Relaxed surfaces of Sr2NiH5 (I4mm)

Miller indices refer to the conventional cell with roughly a = 5.2 Å, c = 7.5 Å. A slab's termination, or an adsorbate's site, needn't be the most stable one. Unless it was free, the lattice is the bulk crystal's, which may come from another functional.

A (100) slab (30 H, 6 Ni and 12 Sr atoms, net moment 0.1 μB), relaxed in RPBE with the first 28 atoms held:
48
Lattice="7.5667 0 0 0 10.7274 0 0 0 23.0716" pbc="T T F"
H 5.826 1.557 6.647
H 5.826 3.793 6.647
H 5.826 6.921 6.647
H 5.826 9.156 6.647
H 3.883 2.675 7.648
Sr 3.893 5.357 7.569
H 3.883 8.039 7.648
Sr 3.893 10.721 7.569
Ni 5.562 2.675 7.743
Sr 7.496 5.357 7.692
Ni 5.562 8.039 7.743
Sr 7.496 10.721 7.692
H 5.666 1.534 8.857
H 5.666 3.816 8.857
H 5.666 6.898 8.857
H 5.666 9.179 8.857
H 1.921 1.134 9.097
H 1.921 4.216 9.097
H 1.921 6.497 9.097
H 1.921 9.58 9.097
Sr 0 2.675 10.286
Sr 3.684 2.675 10.286
H 0.089 5.357 10.286
Ni 1.754 5.357 10.286
Sr 0 8.039 10.286
Sr 3.684 8.039 10.286
H 0.089 10.721 10.286
Ni 1.754 10.721 10.286
H 1.921 1.134 11.478
H 1.925 4.216 11.474
H 1.921 6.498 11.472
H 1.916 9.58 11.477
H 5.668 1.53 11.713
H 5.666 3.815 11.717
H 5.665 6.901 11.717
H 5.667 9.183 11.715
Ni 5.563 2.672 12.827
Ni 5.56 8.041 12.828
H 3.885 2.669 12.921
Sr 7.498 5.359 12.885
H 3.883 8.046 12.919
Sr 7.489 10.72 12.869
Sr 3.886 5.357 13.007
Sr 3.895 10.72 12.986
H 5.824 1.556 13.923
H 5.82 3.791 13.922
H 5.819 6.919 13.92
H 5.824 9.158 13.923

A (100) slab (40 H, 8 Ni and 16 Sr atoms), relaxed in r2SCAN:
64
Lattice="7.3886 0 0 0 10.5659 0 0 0 25.6194" pbc="T T F"
H 1.981 1.175 7.861
H 1.992 4.096 7.86
H 1.981 6.458 7.861
H 1.992 9.379 7.86
Sr 0.163 2.634 8.827
Sr 0.163 7.917 8.827
H 0.087 5.278 8.868
H 0.087 10.561 8.868
Sr 3.56 2.628 8.979
Ni 1.735 5.274 8.957
Sr 3.56 7.911 8.979
Ni 1.735 10.557 8.957
H 1.845 1.154 10.121
H 1.836 4.109 10.118
H 1.845 6.437 10.121
H 1.836 9.392 10.118
H 5.58 1.488 10.254
H 5.566 3.771 10.253
H 5.58 6.771 10.254
H 5.566 9.054 10.253
Ni 5.424 2.628 11.42
Ni 5.424 7.911 11.42
H 3.79 2.628 11.472
Sr 3.672 5.269 11.545
Sr 7.349 5.271 11.476
H 3.79 7.911 11.472
Sr 3.672 10.552 11.545
Sr 7.349 10.554 11.476
H 5.602 1.486 12.576
H 5.615 3.767 12.574
H 5.602 6.769 12.576
H 5.615 9.05 12.574
H 1.908 1.125 13.043
H 1.921 4.126 13.045
H 1.908 6.408 13.043
H 1.921 9.409 13.045
Sr 3.655 2.623 14.144
Sr 7.367 2.624 14.075
H 0.096 5.266 14.148
Sr 3.655 7.906 14.144
Sr 7.367 7.907 14.075
H 0.096 10.549 14.148
Ni 1.73 5.265 14.2
Ni 1.73 10.548 14.2
H 1.886 1.123 15.366
H 1.872 4.122 15.367
H 1.886 6.405 15.366
H 1.872 9.405 15.367
H 5.539 1.457 15.499
H 5.53 3.785 15.502
H 5.539 6.74 15.499
H 5.53 9.068 15.502
Sr 7.254 5.266 16.641
Sr 7.254 10.549 16.641
Ni 5.43 2.619 16.663
Ni 5.43 7.902 16.662
H 3.781 2.616 16.751
Sr 3.858 5.26 16.792
H 3.781 7.899 16.751
Sr 3.858 10.543 16.792
H 5.675 1.436 17.758
H 5.686 3.797 17.76
H 5.675 6.719 17.758
H 5.686 9.08 17.76

A (100) slab with CO added as an adsorbate (1 C, 40 H, 8 Ni, 1 O and 16 Sr atoms, net moment 2 μB), relaxed in r2SCAN with the first 32 atoms held:
66
Lattice="7.3886 0 0 0 10.5659 0 0 0 25.6194" pbc="T T F"
H 1.981 1.175 6.611
H 1.992 4.096 6.61
H 1.981 6.458 6.611
H 1.992 9.379 6.61
Sr 0.163 2.634 7.577
H 0.087 5.278 7.618
Sr 0.163 7.917 7.577
H 0.087 10.561 7.618
Sr 3.56 2.628 7.729
Ni 1.735 5.274 7.707
Sr 3.56 7.911 7.729
Ni 1.735 10.557 7.707
H 1.845 1.154 8.871
H 1.836 4.109 8.868
H 1.845 6.437 8.871
H 1.836 9.392 8.868
H 5.58 1.488 9.004
H 5.566 3.771 9.003
H 5.58 6.771 9.004
H 5.566 9.054 9.003
H 3.79 2.628 10.222
Ni 5.424 2.628 10.17
Sr 7.349 5.271 10.226
H 3.79 7.911 10.222
Ni 5.424 7.911 10.17
Sr 7.349 10.554 10.226
Sr 3.672 5.269 10.295
Sr 3.672 10.552 10.295
H 5.602 1.486 11.326
H 5.615 3.767 11.324
H 5.602 6.769 11.326
H 5.615 9.05 11.324
H 1.869 9.429 11.721
H 1.9 1.147 11.795
H 1.892 4.106 11.798
H 1.899 6.385 11.751
Sr 0.01 7.912 12.821
Sr 3.678 7.908 12.834
Sr 3.625 2.611 12.925
Sr 7.383 2.64 12.888
H 0.104 5.28 12.938
Ni 1.736 5.265 12.927
H 0.089 10.54 12.912
Ni 1.721 10.559 12.914
H 1.934 6.435 14.021
H 1.987 9.4 13.979
H 1.834 1.108 14.127
H 1.889 4.164 14.118
H 5.519 9.086 14.234
H 5.512 1.482 14.34
H 5.515 3.728 14.343
H 5.595 6.738 14.252
H 3.792 7.854 15.317
Ni 5.423 2.607 15.394
Ni 5.423 7.915 15.388
H 3.769 2.63 15.541
Sr 0.017 5.532 15.521
Sr 7.279 10.379 15.45
Sr 3.779 5.335 15.594
Sr 3.656 10.407 15.641
C 1.192 7.827 16.251
H 5.786 3.646 16.441
H 5.695 1.577 16.472
H 5.576 6.745 16.526
H 5.522 9.103 16.514
O 1.568 8.897 16.685

A (100) slab with CO added as an adsorbate (1 C, 40 H, 8 Ni, 1 O and 16 Sr atoms, net moment 2 μB), relaxed in r2SCAN with the first 32 atoms held:
66
Lattice="7.3886 0 0 0 10.5659 0 0 0 25.6194" pbc="T T F"
H 1.981 1.175 6.611
H 1.992 4.096 6.61
H 1.981 6.458 6.611
H 1.992 9.379 6.61
Sr 0.163 2.634 7.577
H 0.087 5.278 7.618
Sr 0.163 7.917 7.577
H 0.087 10.561 7.618
Sr 3.56 2.628 7.729
Ni 1.735 5.274 7.707
Sr 3.56 7.911 7.729
Ni 1.735 10.557 7.707
H 1.845 1.154 8.871
H 1.836 4.109 8.868
H 1.845 6.437 8.871
H 1.836 9.392 8.868
H 5.58 1.488 9.004
H 5.566 3.771 9.003
H 5.58 6.771 9.004
H 5.566 9.054 9.003
H 3.79 2.628 10.222
Ni 5.424 2.628 10.17
Sr 7.349 5.271 10.226
H 3.79 7.911 10.222
Ni 5.424 7.911 10.17
Sr 7.349 10.554 10.226
Sr 3.672 5.269 10.295
Sr 3.672 10.552 10.295
H 5.602 1.486 11.326
H 5.615 3.767 11.324
H 5.602 6.769 11.326
H 5.615 9.05 11.324
H 1.836 1.102 11.727
H 1.829 4.152 11.701
H 1.911 6.434 11.822
H 1.878 9.376 11.806
Sr 3.651 2.624 12.767
Sr 7.365 2.636 12.797
Ni 1.732 5.273 12.915
Sr 3.675 7.921 12.93
Ni 1.713 10.55 12.912
H 0.083 -0.001 12.981
H 0.105 5.232 12.972
Sr 7.374 7.896 12.955
H 2.084 4.126 13.936
H 1.946 1.165 13.963
H 1.911 9.486 14.146
H 5.434 1.453 14.248
H 5.438 3.769 14.234
H 1.885 6.389 14.152
H 5.479 6.67 14.256
H 5.499 9.096 14.506
Ni 5.419 2.624 15.378
Ni 5.529 7.851 15.417
Sr 0.009 0.25 15.517
Sr 7.347 5.116 15.545
Sr 3.636 0.206 15.634
Sr 3.714 5.152 15.614
H 7.055 7.991 15.593
H 3.403 2.559 15.657
H 4.018 7.997 15.671
C 2.227 2.472 16.164
H 5.564 1.461 16.514
O 1.839 3.665 16.496
H 5.557 3.789 16.506
H 5.555 6.873 16.585

A (100) slab with CO added as an adsorbate (1 C, 40 H, 8 Ni, 1 O and 16 Sr atoms), relaxed in r2SCAN with the first 32 atoms held:
66
Lattice="7.3886 0 0 0 10.5659 0 0 0 25.6194" pbc="T T F"
H 1.981 1.175 6.611
H 1.992 4.096 6.61
H 1.981 6.458 6.611
H 1.992 9.379 6.61
Sr 0.163 2.634 7.577
H 0.087 5.278 7.618
Sr 0.163 7.917 7.577
H 0.087 10.561 7.618
Sr 3.56 2.628 7.729
Ni 1.735 5.274 7.707
Sr 3.56 7.911 7.729
Ni 1.735 10.557 7.707
H 1.845 1.154 8.871
H 1.836 4.109 8.868
H 1.845 6.437 8.871
H 1.836 9.392 8.868
H 5.58 1.488 9.004
H 5.566 3.771 9.003
H 5.58 6.771 9.004
H 5.566 9.054 9.003
H 3.79 2.628 10.222
Ni 5.424 2.628 10.17
Sr 7.349 5.271 10.226
H 3.79 7.911 10.222
Ni 5.424 7.911 10.17
Sr 7.349 10.554 10.226
Sr 3.672 5.269 10.295
Sr 3.672 10.552 10.295
H 5.602 1.486 11.326
H 5.615 3.767 11.324
H 5.602 6.769 11.326
H 5.615 9.05 11.324
H 1.867 4.119 11.744
H 1.893 1.148 11.817
H 1.9 6.404 11.785
H 1.92 9.427 11.801
Sr 7.387 7.92 12.768
Sr 3.749 2.629 12.902
Sr 7.283 2.63 12.946
H 0.06 5.277 12.856
Ni 1.684 5.251 12.91
Sr 3.596 7.878 12.901
H 0.084 10.537 12.881
Ni 1.704 10.562 12.956
H 5.295 4.368 13.938
H 5.436 0.956 13.954
H 1.931 4.087 13.999
H 1.888 1.131 14.132
H 1.807 6.382 14.109
H 1.818 9.404 14.115
H 5.451 6.855 14.293
H 5.477 9.017 14.305
Sr 7.12 5.357 15.324
Ni 5.353 7.929 15.369
Sr 7.198 10.55 15.373
Sr 3.789 0.073 15.492
H 4.193 2.58 15.451
H 3.709 7.954 15.48
Sr 3.64 5.037 15.588
C 0.027 2.847 16.145
Ni 5.732 2.601 16.172
H 5.564 6.91 16.457
H 5.639 8.919 16.47
O 1.051 3.352 16.574
H 5.463 1.21 16.919
H 5.431 3.983 16.889

A (100) slab with CO added as an adsorbate (1 C, 40 H, 8 Ni, 1 O and 16 Sr atoms), relaxed in r2SCAN with the first 32 atoms held:
66
Lattice="7.3886 0 0 0 10.5659 0 0 0 25.6194" pbc="T T F"
H 1.981 1.175 6.611
H 1.992 4.096 6.61
H 1.981 6.458 6.611
H 1.992 9.379 6.61
Sr 0.163 2.634 7.577
H 0.087 5.278 7.618
Sr 0.163 7.917 7.577
H 0.087 10.561 7.618
Sr 3.56 2.628 7.729
Ni 1.735 5.274 7.707
Sr 3.56 7.911 7.729
Ni 1.735 10.557 7.707
H 1.845 1.154 8.871
H 1.836 4.109 8.868
H 1.845 6.437 8.871
H 1.836 9.392 8.868
H 5.58 1.488 9.004
H 5.566 3.771 9.003
H 5.58 6.771 9.004
H 5.566 9.054 9.003
H 3.79 2.628 10.222
Ni 5.424 2.628 10.17
Sr 7.349 5.271 10.226
H 3.79 7.911 10.222
Ni 5.424 7.911 10.17
Sr 7.349 10.554 10.226
Sr 3.672 5.269 10.295
Sr 3.672 10.552 10.295
H 5.602 1.486 11.326
H 5.615 3.767 11.324
H 5.602 6.769 11.326
H 5.615 9.05 11.324
H 1.918 1.108 11.798
H 1.924 4.143 11.799
H 1.924 6.429 11.824
H 1.934 9.387 11.825
Sr 0.031 2.625 12.788
Sr 7.269 7.907 12.829
H 0.081 0.003 12.864
Sr 3.628 2.625 12.907
H 0.078 5.244 12.864
Ni 1.695 5.285 12.957
Sr 3.728 7.906 12.991
Ni 1.698 10.53 12.956
H 5.47 6.316 13.961
H 5.472 9.498 13.957
H 1.864 1.104 14.116
H 1.854 4.141 14.117
H 1.783 6.434 14.143
H 1.782 9.378 14.141
H 5.554 1.527 14.281
H 5.552 3.722 14.284
Ni 5.462 2.623 15.346
Sr 7.193 5.33 15.374
H 3.826 7.903 15.435
Sr 7.199 10.491 15.37
H 3.816 2.623 15.477
Sr 3.799 5.361 15.579
Sr 3.805 10.446 15.577
H 5.73 1.631 16.442
H 5.737 3.611 16.443
H 5.654 6.548 16.684
Ni 4.789 7.907 16.742
H 5.674 9.249 16.667
C 3.875 7.937 18.198
O 3.24 7.961 19.173

A (100) slab (40 H, 8 Ni and 16 Sr atoms, net moment 1.7 μB), relaxed in r2SCAN with the first 32 atoms held:
64
Lattice="7.3886 0 0 0 10.5659 0 0 0 25.6194" pbc="T T F"
H 1.981 1.175 6.611
H 1.992 4.096 6.61
H 1.981 6.458 6.611
H 1.992 9.379 6.61
Sr 0.163 2.634 7.577
H 0.087 5.278 7.618
Sr 0.163 7.917 7.577
H 0.087 10.561 7.618
Sr 3.56 2.628 7.729
Ni 1.735 5.274 7.707
Sr 3.56 7.911 7.729
Ni 1.735 10.557 7.707
H 1.845 1.154 8.871
H 1.836 4.109 8.868
H 1.845 6.437 8.871
H 1.836 9.392 8.868
H 5.58 1.488 9.004
H 5.566 3.771 9.003
H 5.58 6.771 9.004
H 5.566 9.054 9.003
H 3.79 2.628 10.222
Ni 5.424 2.628 10.17
Sr 7.349 5.271 10.226
H 3.79 7.911 10.222
Ni 5.424 7.911 10.17
Sr 7.349 10.554 10.226
Sr 3.672 5.269 10.295
Sr 3.672 10.552 10.295
H 5.602 1.486 11.326
H 5.615 3.767 11.324
H 5.602 6.769 11.326
H 5.615 9.05 11.324
H 1.885 1.12 11.787
H 1.922 4.14 11.807
H 1.9 6.416 11.806
H 1.888 9.411 11.784
Sr 7.371 2.616 12.832
Sr 7.385 7.914 12.841
Sr 3.671 2.61 12.862
H 0.099 5.275 12.907
Sr 3.663 7.921 12.851
H 0.09 10.529 12.943
Ni 1.726 10.55 12.945
Ni 1.731 5.273 12.959
H 1.871 1.135 14.094
H 1.857 4.129 14.117
H 1.92 6.413 14.128
H 1.939 9.418 14.103
H 5.559 3.786 14.241
H 5.458 6.639 14.18
H 5.554 1.465 14.272
H 5.461 9.09 14.392
Ni 5.506 7.854 15.315
Ni 5.423 2.637 15.402
H 3.771 2.658 15.44
Sr 7.239 5.301 15.394
H 7.04 7.958 15.442
Sr 7.311 0.025 15.5
Sr 3.801 5.204 15.491
H 3.996 7.965 15.532
Sr 3.72 0.116 15.616
H 5.62 1.448 16.521
H 5.654 3.835 16.496
H 5.523 6.928 16.534

A (101) slab (30 H, 6 Ni and 12 Sr atoms), relaxed in r2SCAN+rVV10 with the first 16 atoms held:
48
Lattice="5.2314 0 0 0.0584 9.0842 0 0 0 26.0918" pbc="T T F"
H 2.655 1.49 12.038
Sr 3.904 3.804 11.977
H 0.068 6.032 12.038
Sr 1.317 8.346 11.977
H 5.07 1.413 12.147
H 2.483 5.955 12.147
H 1.335 3.969 12.151
H 3.98 8.511 12.151
Ni 3.802 0.822 12.986
Ni 1.216 5.364 12.986
H 2.762 0.099 14.013
H 3.922 2.078 14.019
H 0.175 4.641 14.013
H 1.335 6.62 14.019
Sr 1.259 2.298 14.115
Sr 3.904 6.84 14.115
Sr 1.338 2.259 7.749
H 2.743 4.486 7.706
Sr 3.983 6.801 7.749
H 0.156 9.028 7.706
H 4.03 2.388 7.942
H 5.201 4.395 7.95
H 1.443 6.93 7.942
H 2.615 8.937 7.95
Ni 3.875 3.823 8.695
Ni 1.289 8.365 8.695
H 1.305 0.569 9.717
H 2.792 3.125 9.713
H 3.95 5.111 9.717
H 0.206 7.667 9.713
Sr 3.912 0.763 9.836
Sr 1.326 5.305 9.836
Sr 3.849 0.788 16.243
Sr 1.263 5.331 16.243
H 5.219 3.034 16.34
H 2.633 7.576 16.34
H 1.279 0.956 16.462
H 2.425 2.945 16.453
H 3.923 5.498 16.462
H 5.07 7.487 16.453
Ni 1.137 2.362 17.285
Ni 3.782 6.904 17.285
H 0.056 1.633 18.295
H 1.25 3.642 18.311
Sr 3.85 3.827 18.33
H 2.701 6.175 18.295
H 3.895 8.184 18.311
Sr 1.264 8.369 18.33

A (100) slab (40 H, 8 Ni and 16 Sr atoms), relaxed in r2SCAN+rVV10:
64
Lattice="7.3569 0 0 0 10.5121 0 0 0 25.5791" pbc="T T F"
H 1.977 1.17 7.854
H 1.99 4.08 7.853
H 1.977 6.426 7.854
H 1.99 9.336 7.853
Sr 0.156 2.624 8.821
Sr 0.156 7.88 8.821
H 0.088 5.251 8.861
Ni 1.735 5.251 8.95
H 0.088 10.507 8.861
Ni 1.735 10.507 8.95
Sr 3.553 2.62 8.967
Sr 3.553 7.876 8.967
H 1.836 1.156 10.11
H 1.831 4.088 10.108
H 1.836 6.412 10.11
H 1.831 9.344 10.108
H 5.556 1.478 10.244
H 5.542 3.759 10.245
H 5.556 6.734 10.244
H 5.542 9.015 10.245
Ni 5.401 2.616 11.41
Ni 5.401 7.872 11.41
H 3.766 2.615 11.457
Sr 3.658 5.243 11.528
Sr 7.318 5.245 11.463
H 3.766 7.871 11.457
Sr 3.658 10.499 11.528
Sr 7.318 10.501 11.463
H 5.57 1.474 12.568
H 5.581 3.754 12.566
H 5.57 6.73 12.568
H 5.581 9.01 12.566
H 1.892 1.123 13.012
H 1.903 4.099 13.013
H 1.892 6.379 13.012
H 1.903 9.355 13.013
Sr 3.639 2.608 14.116
Sr 7.336 2.61 14.051
H 0.088 5.238 14.122
Sr 3.639 7.864 14.116
Sr 7.336 7.866 14.051
H 0.088 10.494 14.122
Ni 1.723 5.237 14.169
Ni 1.723 10.493 14.169
H 1.878 1.119 15.335
H 1.864 4.094 15.334
H 1.878 6.375 15.335
H 1.864 9.35 15.334
H 5.514 1.441 15.469
H 5.509 3.765 15.471
H 5.514 6.697 15.469
H 5.509 9.021 15.471
Ni 5.413 2.602 16.629
Sr 7.232 5.233 16.613
Ni 5.413 7.858 16.629
Sr 7.232 10.489 16.613
H 3.766 2.602 16.719
H 3.766 7.858 16.719
Sr 3.835 5.229 16.758
Sr 3.835 10.485 16.758
H 5.655 1.427 17.725
H 5.669 3.773 17.726
H 5.655 6.683 17.725
H 5.669 9.029 17.726

A (213) slab (70 H, 14 Ni and 28 Sr atoms, net moment 1.1 μB), relaxed in r2SCAN+rVV10 with the first 40 atoms held:
112
Lattice="5.2314 0 0 0.0584 22.8865 0 0 0 27.2827" pbc="T T F"
H 0.175 6.662 11.75
H 2.82 18.106 11.75
Sr 1.259 0.912 11.871
Sr 3.904 12.355 11.871
H 3.922 1.13 11.972
H 1.335 12.573 11.972
Ni 3.802 2.736 12.225
Ni 1.216 14.18 12.225
H 3.922 4.287 12.713
Sr 1.259 4.527 12.72
H 1.335 15.731 12.713
Sr 3.904 15.97 12.72
H 2.655 10.232 12.793
H 0.068 21.675 12.793
H 5.07 10.201 12.923
H 2.483 21.645 12.923
H 2.762 2.449 13.447
H 0.175 13.893 13.447
Sr 1.259 8.142 13.569
Sr 3.904 19.586 13.569
H 3.922 8.36 13.669
H 1.335 19.804 13.669
Ni 3.802 9.967 13.922
Ni 1.216 21.41 13.922
H 1.277 0.074 14.41
Sr 3.845 0.314 14.418
H 3.922 11.518 14.41
Sr 1.259 11.758 14.418
H 5.241 6.019 14.49
H 2.655 17.462 14.49
H 2.425 5.988 14.62
H 5.07 17.432 14.62
H 2.762 9.68 15.145
H 0.175 21.123 15.145
Sr 3.845 3.929 15.266
Sr 1.259 15.373 15.266
H 1.277 4.148 15.367
H 3.922 15.591 15.367
Ni 1.157 5.754 15.62
Ni 3.802 17.197 15.62
H 5.231 22.666 7.828
H 2.4 22.621 8.069
H 3.986 3.622 8.294
H 1.38 15.039 8.295
H 3.869 9.581 8.397
Sr 1.251 9.232 8.523
Sr 3.948 20.649 8.501
H 1.334 20.945 8.734
Ni 1.202 22.444 8.965
Sr 3.892 1.486 9.148
Ni 3.882 10.978 9.143
H 3.888 12.555 9.159
Sr 1.278 12.939 9.275
H 1.287 1.025 9.359
H 0.022 7.237 9.439
H 2.695 18.676 9.415
H 5.136 18.688 9.614
H 2.425 7.199 9.672
Sr 3.912 5.13 10.025
H 2.564 10.768 10.019
H 5.19 10.761 10.039
Sr 1.335 16.581 9.998
H 0.177 22.214 10.093
H 1.341 5.426 10.371
H 4.052 16.842 10.395
Ni 1.187 6.954 10.587
Ni 3.863 18.414 10.564
H 1.285 8.446 11.03
H 3.934 19.967 11.01
H 2.657 2.996 11.063
Sr 3.893 8.773 11.056
H 0.075 14.434 11.075
Sr 1.318 20.099 11.12
H 5.072 2.97 11.222
H 2.484 14.407 11.241
H 1.278 7.316 16.101
Sr 3.85 7.571 16.11
H 2.58 1.833 16.16
H 5.246 13.26 16.183
H 3.942 18.715 16.153
Sr 1.266 18.98 16.157
H 4.999 1.809 16.271
H 2.407 13.224 16.328
H 0.215 5.464 16.94
Sr 3.878 11.187 16.909
H 2.76 16.895 16.856
Sr 1.264 22.586 16.911
H 1.318 11.428 17.063
H 3.952 22.862 17.056
Ni 3.733 1.57 17.289
Ni 1.184 12.978 17.292
Sr 1.203 3.203 17.723
H 3.841 3.132 17.777
H 1.309 14.469 17.765
H 2.572 9.159 17.901
H 5.115 9.161 17.855
Sr 3.892 14.757 17.912
H 5.171 20.544 17.938
H 2.527 20.564 17.89
H 2.638 1.269 18.493
H 0.177 12.708 18.49
Sr 1.215 7.222 18.637
Ni 3.86 8.927 18.832
Sr 3.856 18.435 18.792
Ni 1.249 20.367 18.841
H 3.844 7.337 18.931
H 1.257 18.786 18.884
Sr 3.843 22.067 19.42
Sr 1.244 10.665 19.489
H 4.025 16.275 19.628
H 1.238 21.779 19.564
H 3.868 10.268 19.681

A (301) slab (70 H, 14 Ni and 28 Sr atoms, net moment 1.7 μB), relaxed in r2SCAN+rVV10 with the first 40 atoms held:
112
Lattice="10.5121 0 0 -2.6325 11.3439 0 0 0 27.8599" pbc="T T F"
H 2.606 6.528 11.809
H 7.862 6.528 11.809
Sr -0.022 6.63 11.785
Sr 5.234 6.63 11.785
Ni 2.606 4.941 12.187
Ni 7.862 4.941 12.187
Sr -0.022 3.051 12.637
Sr 5.234 3.051 12.637
H -1.172 8.697 12.814
H 1.122 8.705 12.813
H 4.084 8.697 12.814
H 6.378 8.705 12.813
H 1.457 5.049 13.34
H 3.751 5.041 13.343
H 6.713 5.049 13.34
H 9.007 5.041 13.343
H -0.027 10.715 13.513
H 5.229 10.715 13.513
Sr 2.601 10.817 13.489
Sr 7.857 10.817 13.489
Ni -0.027 9.128 13.891
Ni 5.229 9.128 13.891
Sr 2.601 7.239 14.341
Sr 7.857 7.239 14.341
H 1.122 1.549 14.517
H 4.084 1.54 14.519
H 6.378 1.549 14.517
H 9.34 1.54 14.519
H -1.175 9.237 15.044
H 1.119 9.228 15.047
H 4.081 9.237 15.044
H 6.375 9.228 15.047
H -0.027 3.558 15.218
H 5.229 3.558 15.218
Sr 2.601 3.66 15.193
Sr 7.857 3.66 15.193
Ni -0.027 1.971 15.596
Ni 5.229 1.971 15.596
Sr 2.601 0.082 16.045
Sr 7.857 0.082 16.045
H -1.211 7.588 7.834
H 1.171 7.584 7.833
H 4.207 7.513 7.904
H 6.263 7.526 7.903
H -0.018 9.618 8.433
H 5.231 9.596 8.446
Sr 2.58 9.704 8.387
Sr 7.89 9.704 8.388
Ni -0.02 8.022 8.853
Ni 5.233 8.004 8.907
Sr 7.926 6.142 9.249
Sr 2.54 6.149 9.257
H 1.144 0.267 9.503
H 4.075 0.267 9.5
H 6.395 0.268 9.497
H 9.338 0.259 9.503
Sr 7.868 2.322 10.048
H -1.182 8.14 9.995
H 1.141 8.136 9.996
H 4.105 8.126 9.961
H 6.36 8.127 9.961
H -0.012 2.342 10.126
Sr 2.607 2.305 10.073
H 5.236 2.345 10.117
Ni -0.019 0.756 10.526
Ni 5.237 0.76 10.522
Sr -0.023 10.228 10.985
Sr 5.23 10.27 10.99
H 1.47 4.518 11.075
H 3.737 4.527 11.067
H 6.733 4.521 11.072
H 8.996 4.521 11.077
H 1.133 0.904 11.678
H 4.085 0.915 11.673
H 6.392 0.917 11.675
H 9.335 0.924 11.673
H 1.442 5.705 16.177
H 3.752 5.716 16.17
H 6.702 5.702 16.179
H 9.011 5.703 16.183
H 1.101 2.062 16.787
H 4.097 2.074 16.782
H 6.354 2.076 16.792
H 9.352 2.092 16.788
Sr -0.032 7.761 16.815
Sr 5.226 7.818 16.814
H 2.592 7.746 16.899
H 7.859 7.739 16.906
Ni 2.598 6.143 17.242
Ni 7.852 6.139 17.247
Sr -0.015 4.318 17.705
Sr 5.216 4.329 17.701
H 4.056 9.853 17.842
H 6.393 9.855 17.842
H -1.162 9.819 17.879
H 1.097 9.822 17.882
H 9.011 6.245 18.41
H 1.431 6.272 18.398
H 3.771 6.266 18.389
H 6.675 6.26 18.394
H 2.599 0.429 18.613
H 7.856 0.474 18.639
Sr -0.046 0.495 18.709
Sr 5.245 0.503 18.713
Ni -0.034 10.145 18.885
Ni 5.224 10.194 18.928
Sr 2.66 8.261 19.38
Sr 7.791 8.26 19.382
H -1.062 10.117 20.001
H 0.992 10.11 20.003
H 4.04 10.185 20.049
H 6.409 10.184 20.049

A (213) slab (70 H, 14 Ni and 28 Sr atoms), relaxed in r2SCAN+rVV10 with the first 40 atoms held:
112
Lattice="5.2314 0 0 0.0584 22.8865 0 0 0 27.1526" pbc="T T F"
H 2.703 8.484 11.62
H 0.117 19.927 11.62
Sr 3.787 2.734 11.741
Sr 1.2 14.177 11.741
H 1.218 2.952 11.842
H 3.863 14.395 11.842
Ni 1.099 4.558 12.094
Ni 3.744 16.001 12.094
H 1.218 6.109 12.583
Sr 3.787 6.349 12.59
H 3.863 17.552 12.583
Sr 1.2 17.792 12.59
H 2.538 0.61 12.663
H 5.183 12.054 12.663
H 4.953 0.58 12.793
H 2.366 12.023 12.793
H 0.058 4.271 13.317
H 2.703 15.714 13.317
Sr 3.787 9.964 13.439
Sr 1.2 21.407 13.439
H 1.218 10.182 13.539
H 3.863 21.625 13.539
Ni 3.685 0.345 13.792
Ni 1.099 11.788 13.792
H 3.805 1.896 14.28
Sr 1.142 2.136 14.288
H 1.218 13.339 14.28
Sr 3.787 13.579 14.288
H 2.538 7.841 14.36
H 5.183 19.284 14.36
H 4.953 7.81 14.49
H 2.366 19.253 14.49
H 2.645 0.058 15.015
H 0.058 11.501 15.015
Sr 1.142 5.751 15.136
Sr 3.787 17.194 15.136
H 3.805 5.969 15.237
H 1.218 17.412 15.237
Ni 3.685 7.575 15.49
Ni 1.099 19.019 15.49
H 1.242 5.415 8.178
H 3.887 16.858 8.178
H 1.143 11.404 8.274
H 3.788 22.847 8.274
Sr 3.75 11.082 8.375
Sr 1.164 22.525 8.375
Ni 3.75 1.353 9.027
H 3.764 2.931 8.996
Ni 1.163 12.796 9.027
H 1.177 14.374 8.996
Sr 1.152 3.281 9.117
Sr 3.797 14.724 9.117
H 2.522 9.06 9.315
H 5.167 20.503 9.315
H 4.908 9.005 9.552
H 2.322 20.448 9.552
H 2.439 1.139 9.92
H 5.047 1.132 9.945
Sr 1.203 6.927 9.876
H 2.461 12.576 9.945
H 5.084 12.582 9.92
Sr 3.847 18.37 9.876
H 3.842 7.271 10.229
H 1.255 18.714 10.229
Ni 3.693 8.776 10.46
Ni 1.106 20.22 10.46
H 5.185 4.837 10.945
H 3.795 10.25 10.891
Sr 1.174 10.601 10.923
H 2.598 16.281 10.945
H 1.209 21.694 10.891
Sr 3.818 22.044 10.923
H 2.364 4.809 11.101
H 5.009 16.252 11.101
H 3.834 9.087 16.028
Sr 1.16 9.375 16.048
H 1.248 20.53 16.028
Sr 3.805 20.818 16.048
H 5.137 3.647 16.072
H 2.55 15.09 16.072
H 2.291 3.608 16.216
H 4.936 15.052 16.216
H 2.639 7.266 16.726
H 0.052 18.709 16.726
Sr 3.786 1.537 16.788
Sr 1.199 12.98 16.788
H 1.219 1.839 16.943
H 3.863 13.283 16.943
Ni 1.097 3.365 17.167
Ni 3.742 14.808 17.167
H 1.223 4.826 17.646
H 3.868 16.27 17.646
H 2.457 10.987 17.732
H 5.102 22.43 17.732
Sr 3.796 5.149 17.793
H 5.114 10.97 17.785
Sr 1.21 16.593 17.793
H 2.527 22.413 17.785
H 0.167 3.104 18.373
H 2.812 14.547 18.373
Sr 3.774 8.854 18.681
Ni 1.187 10.79 18.706
Sr 1.188 20.297 18.681
Ni 3.832 22.233 18.706
H 1.183 9.219 18.853
H 3.828 20.663 18.853
H 3.782 0.777 19.399
Sr 1.157 0.953 19.373
H 1.196 12.221 19.399
Sr 3.802 12.396 19.373
H 3.962 6.677 19.476
H 1.375 18.12 19.476
